Relaxed structures from a DFT study of HNEtMe adsorbed on bare NiSi(010), in the setting Pnma, whose b is the shortest axis

They can include metastable forms and reference structures, such as a clean host or a free molecule. Learned potentials proposed many of the starting structures, and made any amorphous part.

A slab (C3H9NNi40Si40), relaxed in r2SCAN+rVV10 with the first 32 atoms held:
93
Lattice="10.1792 0 0 0 11.0949 0 0 0 28" pbc="T T F"
Si 4.181 0.468 5
Si 9.271 0.468 5
Si 1.636 2.305 5
Si 6.726 2.305 5
Ni 5.048 3.819 5
Ni 10.138 3.819 5
Ni 2.503 4.502 5
Ni 7.593 4.502 5
Si 4.181 6.016 5
Si 9.271 6.016 5
Si 1.636 7.853 5
Si 6.726 7.853 5
Ni 5.048 9.367 5
Ni 10.138 9.367 5
Ni 2.503 10.049 5
Ni 7.593 10.049 5
Ni 2.586 1.046 6.674
Ni 7.676 1.046 6.674
Ni 0.041 1.728 6.674
Ni 5.131 1.728 6.674
Si 3.453 3.242 6.674
Si 8.543 3.242 6.674
Si 0.908 5.079 6.674
Si 5.998 5.079 6.674
Ni 2.586 6.593 6.674
Ni 7.676 6.593 6.674
Ni 0.041 7.276 6.674
Ni 5.131 7.276 6.674
Si 3.453 8.79 6.674
Si 8.543 8.79 6.674
Si 0.908 10.627 6.674
Si 5.998 10.627 6.674
Si 9.27 5.847 8.196
Si 4.181 5.858 8.203
Si 1.636 8.018 8.206
Si 6.722 8.008 8.2
Ni 2.473 4.413 8.343
Ni 7.559 4.403 8.346
Ni 5.014 9.461 8.345
Si 4.164 0.569 8.421
Si 9.247 0.569 8.413
Si 1.63 2.215 8.419
Si 6.715 2.203 8.434
Ni 5.029 3.729 8.373
Ni 10.118 3.723 8.375
Ni 10.108 9.479 8.395
Ni 2.484 10.145 8.372
Ni 7.572 10.141 8.383
Ni 2.587 6.615 9.646
Ni 7.672 6.593 9.637
Ni 0.043 7.245 9.631
Ni 5.131 7.255 9.646
Si 0.897 5.149 9.919
Si 5.973 5.144 9.925
Si 3.438 8.717 9.916
Si 8.507 8.684 9.905
Ni 2.547 1.111 10.241
Ni 5.082 1.685 10.233
Ni 10.177 1.698 10.2
Si 3.471 3.332 10.17
Si 8.562 3.327 10.171
Si 0.929 10.593 10.199
Si 6.016 10.564 10.164
Ni 7.633 1.104 10.279
Ni 7.554 4.944 11.548
Ni 2.466 4.964 11.549
Ni 5.022 8.942 11.522
Ni 10.087 8.943 11.482
Si 6.664 2.761 11.644
Ni 4.964 4.184 11.614
Ni 10.064 4.183 11.604
Si 4.277 6.412 11.603
Si 9.371 6.404 11.598
Si 6.802 7.434 11.595
Si 1.714 7.476 11.589
Ni 2.436 9.697 11.596
Ni 7.51 9.666 11.594
Si 4.138 0.033 11.654
Si 9.198 0.041 11.654
Si 1.599 2.783 11.655
H 9.745 1.766 13.219
N 9.524 0.785 13.437
H 1.419 0.449 13.513
H 7.54 1.337 13.784
H 7.527 9.925 13.826
C 0.537 0.21 14.109
H 0.435 10.222 14.161
C 8.317 0.792 14.327
C 7.83 10.509 14.708
H 0.638 0.64 15.107
H 8.581 1.377 15.213
H 8.578 9.928 15.249
H 6.949 10.61 15.343

A slab (C3H9NNi40Si40), relaxed in r2SCAN+rVV10 with the first 32 atoms held:
93
Lattice="10.1792 0 0 0 11.0949 0 0 0 28" pbc="T T F"
Si 4.181 0.468 5
Si 9.271 0.468 5
Si 1.636 2.305 5
Si 6.726 2.305 5
Ni 5.048 3.819 5
Ni 10.138 3.819 5
Ni 2.503 4.502 5
Ni 7.593 4.502 5
Si 4.181 6.016 5
Si 9.271 6.016 5
Si 1.636 7.853 5
Si 6.726 7.853 5
Ni 5.048 9.367 5
Ni 10.138 9.367 5
Ni 2.503 10.049 5
Ni 7.593 10.049 5
Ni 2.586 1.046 6.674
Ni 7.676 1.046 6.674
Ni 0.041 1.728 6.674
Ni 5.131 1.728 6.674
Si 3.453 3.242 6.674
Si 8.543 3.242 6.674
Si 0.908 5.079 6.674
Si 5.998 5.079 6.674
Ni 2.586 6.593 6.674
Ni 7.676 6.593 6.674
Ni 0.041 7.276 6.674
Ni 5.131 7.276 6.674
Si 3.453 8.79 6.674
Si 8.543 8.79 6.674
Si 0.908 10.627 6.674
Si 5.998 10.627 6.674
Si 4.181 5.852 8.206
Si 9.267 5.867 8.203
Si 1.633 8.017 8.199
Si 6.729 8.009 8.205
Ni 7.559 4.412 8.34
Ni 5.019 9.455 8.344
Ni 10.103 9.463 8.344
Si 4.173 0.558 8.419
Si 9.259 0.571 8.435
Si 1.612 2.205 8.414
Si 6.71 2.206 8.421
Ni 5.029 3.725 8.374
Ni 10.116 3.729 8.387
Ni 2.474 4.391 8.392
Ni 2.482 10.144 8.378
Ni 7.575 10.139 8.371
Ni 2.59 6.62 9.637
Ni 0.038 7.275 9.65
Ni 5.134 7.255 9.646
Ni 7.678 6.615 9.654
Si 0.876 5.186 9.902
Si 5.987 5.152 9.915
Si 3.441 8.717 9.918
Si 8.52 8.729 9.929
Ni 2.538 1.077 10.207
Ni 7.628 1.09 10.235
Ni 5.091 1.664 10.238
Si 3.468 3.275 10.2
Si 8.548 3.301 10.156
Si 0.916 10.545 10.168
Si 6.025 10.537 10.167
Ni 10.175 1.672 10.279
Ni 2.449 4.923 11.491
Ni 7.565 4.924 11.528
Ni 5.013 8.911 11.544
Ni 4.982 4.165 11.589
Ni 10.046 4.195 11.571
Si 4.264 6.387 11.584
Si 9.351 6.424 11.61
Si 1.732 7.468 11.599
Si 6.824 7.461 11.608
Ni 10.097 8.931 11.554
Ni 2.424 9.689 11.598
Ni 7.512 9.689 11.619
Si 4.137 11.084 11.632
Si 9.212 0.021 11.661
Si 1.557 2.734 11.664
Si 6.683 2.737 11.661
H 1.95 0.983 13.242
N 1.835 1.983 13.449
H 3.89 2.387 13.4
H 9.982 1.605 13.847
H 2.643 4.532 14.041
C 3.094 2.417 14.149
C 0.631 2.147 14.302
H 0.374 3.205 14.358
C 2.992 3.793 14.77
H 3.319 1.659 14.904
H 3.986 4.103 15.095
H 0.83 1.754 15.3
H 2.33 3.811 15.636

A slab (C3H9NNi40Si40), relaxed in r2SCAN+rVV10 with the first 32 atoms held:
93
Lattice="10.1792 0 0 0 11.0949 0 0 0 28" pbc="T T F"
Si 4.181 0.468 5
Si 9.271 0.468 5
Si 1.636 2.305 5
Si 6.726 2.305 5
Ni 5.048 3.819 5
Ni 10.138 3.819 5
Ni 2.503 4.502 5
Ni 7.593 4.502 5
Si 4.181 6.016 5
Si 9.271 6.016 5
Si 1.636 7.853 5
Si 6.726 7.853 5
Ni 5.048 9.367 5
Ni 10.138 9.367 5
Ni 2.503 10.049 5
Ni 7.593 10.049 5
Ni 2.586 1.046 6.674
Ni 7.676 1.046 6.674
Ni 0.041 1.728 6.674
Ni 5.131 1.728 6.674
Si 3.453 3.242 6.674
Si 8.543 3.242 6.674
Si 0.908 5.079 6.674
Si 5.998 5.079 6.674
Ni 2.586 6.593 6.674
Ni 7.676 6.593 6.674
Ni 0.041 7.276 6.674
Ni 5.131 7.276 6.674
Si 3.453 8.79 6.674
Si 8.543 8.79 6.674
Si 0.908 10.627 6.674
Si 5.998 10.627 6.674
Si 4.181 5.85 8.203
Si 9.265 5.856 8.196
Si 1.635 8.027 8.194
Si 6.726 8.012 8.201
Ni 7.557 4.404 8.343
Ni 5.016 9.457 8.337
Si 4.173 0.561 8.421
Si 9.258 0.577 8.44
Si 1.616 2.203 8.416
Si 6.706 2.204 8.42
Ni 5.027 3.724 8.374
Ni 10.116 3.722 8.39
Ni 2.474 4.393 8.388
Ni 10.102 9.471 8.357
Ni 2.484 10.148 8.367
Ni 7.571 10.142 8.382
Ni 2.589 6.631 9.623
Ni 7.675 6.608 9.641
Ni 0.036 7.272 9.628
Ni 5.133 7.255 9.639
Si 0.877 5.185 9.9
Si 5.981 5.151 9.917
Si 3.448 8.728 9.915
Si 8.51 8.712 9.92
Ni 2.547 1.074 10.204
Ni 7.612 1.091 10.239
Ni 5.087 1.665 10.242
Si 3.467 3.278 10.195
Si 8.554 3.302 10.164
Si 0.95 10.543 10.176
Si 5.986 10.54 10.17
Ni 10.177 1.669 10.293
Ni 2.46 4.942 11.47
Ni 7.567 4.928 11.525
Ni 10.101 8.926 11.524
Si 9.187 -0.001 11.596
Ni 4.974 4.175 11.596
Ni 10.062 4.184 11.58
Si 4.264 6.403 11.586
Si 9.361 6.415 11.59
Si 6.817 7.447 11.599
Si 1.733 7.458 11.595
Ni 5.003 8.898 11.557
Ni 2.445 9.677 11.609
Ni 7.492 9.681 11.6
Si 4.158 0.005 11.712
Si 1.584 2.731 11.671
Si 6.671 2.747 11.658
H 3.073 1.718 13.239
H 1.376 0.197 13.409
N 2.157 2.149 13.451
H 3.013 4.008 13.866
C 1.324 1.08 14.049
H 0.291 1.414 14.11
H 0.499 4.243 14.089
C 2.406 3.276 14.409
C 1.134 3.913 14.92
H 1.702 0.832 15.043
H 3.007 2.871 15.23
H 1.391 4.799 15.501
H 0.558 3.244 15.559

A slab (C3H9NNi40Si40), relaxed in r2SCAN+rVV10 with the first 32 atoms held:
93
Lattice="10.1792 0 0 0 11.0949 0 0 0 28" pbc="T T F"
Si 4.181 0.468 5
Si 9.271 0.468 5
Si 1.636 2.305 5
Si 6.726 2.305 5
Ni 5.048 3.819 5
Ni 10.138 3.819 5
Ni 2.503 4.502 5
Ni 7.593 4.502 5
Si 4.181 6.016 5
Si 9.271 6.016 5
Si 1.636 7.853 5
Si 6.726 7.853 5
Ni 5.048 9.367 5
Ni 10.138 9.367 5
Ni 2.503 10.049 5
Ni 7.593 10.049 5
Ni 2.586 1.046 6.674
Ni 7.676 1.046 6.674
Ni 0.041 1.728 6.674
Ni 5.131 1.728 6.674
Si 3.453 3.242 6.674
Si 8.543 3.242 6.674
Si 0.908 5.079 6.674
Si 5.998 5.079 6.674
Ni 2.586 6.593 6.674
Ni 7.676 6.593 6.674
Ni 0.041 7.276 6.674
Ni 5.131 7.276 6.674
Si 3.453 8.79 6.674
Si 8.543 8.79 6.674
Si 0.908 10.627 6.674
Si 5.998 10.627 6.674
Si 4.188 5.854 8.194
Si 9.267 5.851 8.196
Si 1.637 8.024 8.196
Si 6.713 8.017 8.203
Ni 2.472 4.412 8.336
Si 4.16 0.569 8.414
Si 9.268 0.566 8.423
Si 1.621 2.215 8.408
Si 6.714 2.206 8.419
Ni 5.032 3.727 8.373
Ni 10.115 3.726 8.372
Ni 7.56 4.404 8.359
Ni 5 9.472 8.387
Ni 10.116 9.472 8.382
Ni 2.482 10.143 8.367
Ni 7.579 10.144 8.363
Ni 2.585 6.607 9.61
Ni 7.671 6.61 9.639
Ni 0.04 7.25 9.628
Ni 5.104 7.266 9.643
Si 0.892 5.148 9.914
Si 5.967 5.165 9.919
Si 8.509 8.705 9.906
Si 3.361 8.729 9.996
Ni 2.549 1.131 10.221
Ni 7.64 1.099 10.235
Ni 0.013 1.666 10.243
Ni 5.081 1.676 10.232
Si 3.488 3.345 10.161
Si 8.581 3.312 10.176
Si 1.053 10.499 10.241
Si 6.064 10.55 10.169
Ni 7.552 4.936 11.526
Ni 2.473 4.97 11.54
Ni 5.038 8.933 11.508
Ni 10.095 8.906 11.504
Si 4.104 11.053 11.531
Si 1.593 2.792 11.616
Si 6.677 2.755 11.631
Ni 4.977 4.185 11.611
Ni 10.062 4.2 11.611
Si 4.295 6.413 11.61
Si 9.342 6.417 11.593
Si 1.677 7.36 11.554
Si 6.824 7.449 11.608
Ni 7.533 9.67 11.62
Si 9.235 11.089 11.581
Ni 2.432 9.567 11.876
H 1.237 0.685 13.463
H 1.088 9.454 13.935
N 2.005 9.893 13.86
C 1.839 0.214 14.247
H 2.83 0.678 14.207
H 2.983 8.12 14.41
H 3.933 9.592 14.624
C 2.938 9.159 14.734
C 1.176 0.433 15.595
H 0.202 11.031 15.631
H 1.008 1.5 15.748
H 2.634 9.197 15.784
H 1.782 0.07 16.426

A slab (C3H9NNi40Si40), relaxed in rev-vdW-DF2 with the first 32 atoms held:
93
Lattice="10.2708 0 0 0 11.1947 0 0 0 28.252" pbc="T T F"
Si 4.219 0.472 5.045
Si 9.354 0.472 5.045
Si 1.651 2.326 5.045
Si 6.787 2.326 5.045
Ni 5.093 3.853 5.045
Ni 10.229 3.853 5.045
Ni 2.526 4.543 5.045
Ni 7.661 4.543 5.045
Si 4.219 6.07 5.045
Si 9.354 6.07 5.045
Si 1.651 7.924 5.045
Si 6.787 7.924 5.045
Ni 5.093 9.451 5.045
Ni 10.229 9.451 5.045
Ni 2.526 10.139 5.045
Ni 7.661 10.139 5.045
Ni 2.609 1.055 6.734
Ni 7.745 1.055 6.734
Ni 0.041 1.744 6.734
Ni 5.177 1.744 6.734
Si 3.484 3.271 6.734
Si 8.62 3.271 6.734
Si 0.916 5.125 6.734
Si 6.052 5.125 6.734
Ni 2.609 6.652 6.734
Ni 7.745 6.652 6.734
Ni 0.041 7.341 6.734
Ni 5.177 7.341 6.734
Si 3.484 8.869 6.734
Si 8.62 8.869 6.734
Si 0.916 10.723 6.734
Si 6.052 10.723 6.734
Si 4.209 5.933 8.3
Si 9.339 5.948 8.296
Si 1.638 8.061 8.292
Si 6.777 8.053 8.298
Ni 5.073 3.774 8.435
Ni 7.629 4.461 8.409
Ni 5.066 9.53 8.415
Ni 10.197 9.54 8.414
Ni 2.502 10.22 8.446
Ni 7.642 10.215 8.432
Si 4.194 0.554 8.482
Si 9.329 0.568 8.499
Si 1.612 2.233 8.479
Si 6.756 2.236 8.484
Ni 10.205 3.778 8.452
Ni 2.499 4.44 8.461
Ni 2.612 6.683 9.779
Ni 7.744 6.681 9.793
Ni 0.036 7.339 9.787
Ni 5.179 7.313 9.791
Si 0.893 5.223 9.991
Si 6.052 5.182 10.007
Si 3.483 8.806 10.008
Si 8.608 8.824 10.017
Si 8.625 3.326 10.224
Si 0.921 10.649 10.238
Si 6.088 10.64 10.231
Ni 2.561 1.087 10.274
Ni 7.701 1.097 10.293
Ni 5.143 1.685 10.293
Ni 10.266 1.69 10.342
Si 3.51 3.301 10.263
Ni 2.473 4.904 11.593
Ni 7.636 4.903 11.633
Ni 5.064 9.061 11.645
Si 4.182 0.04 11.716
Si 1.569 2.72 11.745
Ni 5.039 4.156 11.683
Ni 10.141 4.196 11.658
Si 4.296 6.373 11.716
Si 9.428 6.423 11.737
Si 1.747 7.611 11.723
Si 6.886 7.601 11.733
Ni 10.188 9.076 11.661
Ni 2.455 9.829 11.684
Ni 7.592 9.826 11.71
Si 9.296 0.079 11.777
Si 6.749 2.705 11.772
H 1.889 0.938 13.377
H 3.902 2.294 13.408
N 1.833 1.96 13.554
H 10.025 1.841 13.942
C 3.125 2.388 14.185
C 0.656 2.247 14.419
H 3.023 3.461 14.41
H 0.554 3.337 14.514
H 3.563 0.495 15.153
C 3.509 1.566 15.404
H 0.784 1.789 15.408
H 4.508 1.878 15.74
H 2.818 1.699 16.247

A slab (C3H9NNi40Si40), relaxed in vdW-DF2 with the first 32 atoms held:
93
Lattice="10.5823 0 0 0 11.5342 0 0 0 29.1088" pbc="T T F"
Si 4.347 0.486 5.198
Si 9.638 0.486 5.198
Si 1.701 2.396 5.198
Si 6.992 2.396 5.198
Ni 5.248 3.97 5.198
Ni 10.54 3.97 5.198
Ni 2.602 4.68 5.198
Ni 7.894 4.68 5.198
Si 4.347 6.254 5.198
Si 9.638 6.254 5.198
Si 1.701 8.164 5.198
Si 6.992 8.164 5.198
Ni 5.248 9.738 5.198
Ni 10.54 9.738 5.198
Ni 2.602 10.447 5.198
Ni 7.894 10.447 5.198
Ni 2.688 1.087 6.938
Ni 7.98 1.087 6.938
Ni 0.043 1.796 6.938
Ni 5.334 1.796 6.938
Si 3.59 3.37 6.938
Si 8.881 3.37 6.938
Si 0.944 5.28 6.938
Si 6.236 5.28 6.938
Ni 2.688 6.854 6.938
Ni 7.98 6.854 6.938
Ni 0.043 7.564 6.938
Ni 5.334 7.564 6.938
Si 3.59 9.138 6.938
Si 8.881 9.138 6.938
Si 0.944 11.048 6.938
Si 6.236 11.048 6.938
Si 6.961 2.406 8.646
Ni 7.893 4.644 8.647
Si 4.312 6.213 8.634
Si 9.599 6.23 8.633
Si 1.663 8.201 8.631
Si 6.958 8.203 8.627
Si 4.303 0.476 8.654
Si 9.615 0.489 8.678
Si 1.655 2.39 8.669
Ni 5.253 3.984 8.65
Ni 10.543 3.988 8.676
Ni 2.606 4.623 8.71
Ni 5.248 9.772 8.658
Ni 10.543 9.783 8.662
Ni 2.603 10.431 8.675
Ni 7.9 10.432 8.657
Si 0.925 5.384 10.349
Ni 2.659 6.907 10.34
Ni 7.947 6.909 10.328
Ni 0.004 7.546 10.339
Ni 5.307 7.503 10.338
Ni 7.944 1.135 10.396
Ni 5.318 1.73 10.39
Si 3.646 3.308 10.428
Si 8.876 3.322 10.394
Si 6.265 5.325 10.366
Si 3.614 9.073 10.371
Si 8.891 9.103 10.379
Si 0.959 11.075 10.424
Si 6.274 11.067 10.402
Ni 2.642 1.146 10.462
Ni 0.002 1.729 10.5
Ni 2.564 4.715 11.829
Ni 5.249 4.027 11.921
Ni 10.467 4.086 11.871
Ni 7.877 4.685 11.912
Ni 5.246 9.689 11.906
Ni 10.508 9.728 11.942
Ni 2.583 10.375 11.915
Ni 7.847 10.363 11.949
Si 4.351 0.269 11.997
Si 9.559 0.311 12.084
Si 6.982 2.533 12.105
Si 1.621 2.618 12.059
Si 4.336 6.162 12.053
Si 9.6 6.223 12.096
Si 1.689 8.249 12.065
Si 6.996 8.205 12.075
H 1.83 0.879 13.885
H 3.882 2.286 13.917
N 1.8 1.9 13.997
H 10.293 1.806 14.404
C 3.097 2.331 14.67
C 0.6 2.257 14.84
H 0.491 3.341 14.841
H 2.969 3.379 14.945
H 3.586 0.411 15.567
C 3.48 1.456 15.869
H 0.73 1.891 15.859
H 4.446 1.79 16.254
H 2.757 1.515 16.684
